Relaxed surfaces of Mn3Sn2Li3 (P-3m1)

Miller indices refer to the conventional cell with roughly a = 5.8 Å, c = 9.3 Å. A slab's termination, or an adsorbate's site, needn't be the most stable one. Unless it was free, the lattice is the bulk crystal's, which may come from another functional.

A (0001) slab (12 Li, 12 Mn and 8 Sn atoms), relaxed in r2SCAN:
32
Lattice="5.8191 0 0 -2.8261 5.0868 0 0 0 30.7231" pbc="T T F"
Li 1.446 0.847 7.157
Li 4.386 0.843 7.161
Sn 0.051 3.394 7.188
Li 2.955 3.411 7.157
Mn -0.01 1.684 9.485
Sn 2.936 1.696 9.506
Mn -1.452 4.278 9.482
Mn 1.516 4.278 9.485
Mn 1.465 0.815 11.827
Mn 4.459 0.8 11.822
Sn 0.047 3.397 11.815
Mn 2.992 3.411 11.827
Sn 2.949 1.689 14.09
Li 0.036 1.745 14.186
Li -1.354 4.221 14.187
Li 1.485 4.208 14.186
Li 1.531 0.865 16.537
Li 4.37 0.852 16.536
Li 2.98 3.328 16.537
Sn 0.067 3.385 16.634
Mn 0.024 1.662 18.896
Sn 2.969 1.677 18.908
Mn -1.443 4.273 18.901
Mn 1.551 4.258 18.896
Mn 1.497 0.796 21.238
Mn 4.466 0.796 21.241
Sn 0.079 3.378 21.217
Mn 3.024 3.391 21.238
Sn 2.963 1.681 23.535
Li 0.059 1.663 23.566
Li -1.372 4.231 23.563
Li 1.569 4.228 23.566
